Relaxed crystal structures

CoPt5P (P4/mmm), relaxed in r2SCAN:
{"group": "P4/mmm", "cell": {"a": 3.87, "c": 7.003}, "sites": [["Co", "1a", 0, 0, 0], ["P", "1b", 0, 0, 0.5], ["Pt", "1c", 0.5, 0.5, 0], ["Pt", "4i", 0, 0.5, 0.2908]]}

LaCoH5 (Immm), relaxed in r2SCAN:
{"group": "Immm", "cell": {"a": 3.867, "b": 6.743, "c": 4.809}, "sites": [["La", "2d", 0.5, 0, 0.5], ["Co", "2a", 0, 0, 0], ["H", "2b", 0.5, 0, 0], ["H", "8l", 0, 0.1574, 0.2345]]}

VCoNi5 (Cm), relaxed in r2SCAN:
{"group": "Cm", "cell": {"a": 7.83, "b": 3.483, "c": 5.607, "beta": 98.56}, "sites": [["V", "2a", 0, 0, 0], ["Co", "2a", 0.7087, 0, 0.1474], ["Ni", "2a", 0.4258, 0, 0.291], ["Ni", "2a", 0.143, 0, 0.4303], ["Ni", "2a", 0.8529, 0, 0.5736], ["Ni", "2a", 0.5677, 0, 0.7144], ["Ni", "2a", 0.2849, 0, 0.8602]]}

CoNi5Cu (Cm), relaxed in r2SCAN:
{"group": "Cm", "cell": {"a": 7.806, "b": 3.5, "c": 5.52, "beta": 98.12}, "sites": [["Cu", "2a", 0, 0, 0], ["Ni", "2a", 0.7143, 0, 0.1454], ["Ni", "2a", 0.4296, 0, 0.2918], ["Co", "2a", 0.1454, 0, 0.4318], ["Ni", "2a", 0.8586, 0, 0.5667], ["Ni", "2a", 0.5771, 0, 0.7139], ["Ni", "2a", 0.2875, 0, 0.8525]]}

CoNi5Ga (Cm), relaxed in r2SCAN:
{"group": "Cm", "cell": {"a": 7.801, "b": 3.534, "c": 5.597, "beta": 98.82}, "sites": [["Ga", "2a", 0, 0, 0], ["Ni", "2a", 0.7147, 0, 0.1476], ["Ni", "2a", 0.4297, 0, 0.2955], ["Co", "2a", 0.1468, 0, 0.4362], ["Ni", "2a", 0.8567, 0, 0.568], ["Ni", "2a", 0.5754, 0, 0.7116], ["Ni", "2a", 0.2875, 0, 0.8522]]}

CoNi5Pt (Cm), relaxed in r2SCAN:
{"group": "Cm", "cell": {"a": 7.981, "b": 3.569, "c": 5.633, "beta": 98.15}, "sites": [["Pt", "2a", 0, 0, 0], ["Co", "2a", 0.7155, 0, 0.1491], ["Ni", "2a", 0.4249, 0, 0.2905], ["Ni", "2a", 0.146, 0, 0.4329], ["Ni", "2a", 0.8563, 0, 0.5618], ["Ni", "2a", 0.5723, 0, 0.7039], ["Ni", "2a", 0.2826, 0, 0.8444]]}

CoNi5Rh (Cm), relaxed in r2SCAN:
{"group": "Cm", "cell": {"a": 7.859, "b": 3.565, "c": 5.632, "beta": 98.8}, "sites": [["Rh", "2a", 0, 0, 0], ["Co", "2a", 0.7123, 0, 0.1451], ["Ni", "2a", 0.4246, 0, 0.291], ["Ni", "2a", 0.1431, 0, 0.4323], ["Ni", "2a", 0.8536, 0, 0.5636], ["Ni", "2a", 0.5705, 0, 0.7079], ["Ni", "2a", 0.2835, 0, 0.8472]]}

CoNi5Ir (Cm), relaxed in r2SCAN:
{"group": "Cm", "cell": {"a": 7.993, "b": 3.545, "c": 5.585, "beta": 97.36}, "sites": [["Ir", "2a", 0, 0, 0], ["Ni", "2a", 0.7163, 0, 0.1467], ["Co", "2a", 0.4316, 0, 0.2927], ["Ni", "2a", 0.1489, 0, 0.429], ["Ni", "2a", 0.8606, 0, 0.5677], ["Ni", "2a", 0.5731, 0, 0.7034], ["Ni", "2a", 0.2851, 0, 0.8542]]}

CoNi5Ir (P1), relaxed in r2SCAN:
{"group": "P1", "cell": {"a": 4.364, "b": 4.329, "c": 4.361, "alpha": 99.33, "beta": 99.44, "gamma": 100.13}, "sites": [["Ir", "1a", 0, 0, 0], ["Co", "1a", 0.1463, 0.5722, 0.2917], ["Ni", "1a", 0.2902, 0.1448, 0.5732], ["Ni", "1a", 0.4258, 0.7107, 0.8554], ["Ni", "1a", 0.574, 0.2913, 0.1435], ["Ni", "1a", 0.708, 0.8517, 0.4268], ["Ni", "1a", 0.8536, 0.426, 0.7037]]}

CoNi5Ir (Cmcm), relaxed in r2SCAN:
{"group": "Cmcm", "cell": {"a": 3.546, "b": 24.749, "c": 3.578}, "sites": [["Co", "4c", 0, 0.0398, 0.25], ["Ir", "4c", 0, 0.4608, 0.25], ["Ni", "4c", 0, 0.8874, 0.25], ["Ni", "4c", 0, 0.6128, 0.25], ["Ni", "4c", 0, 0.1818, 0.25], ["Ni", "4c", 0, 0.3179, 0.25], ["Ni", "4c", 0, 0.75, 0.25]]}
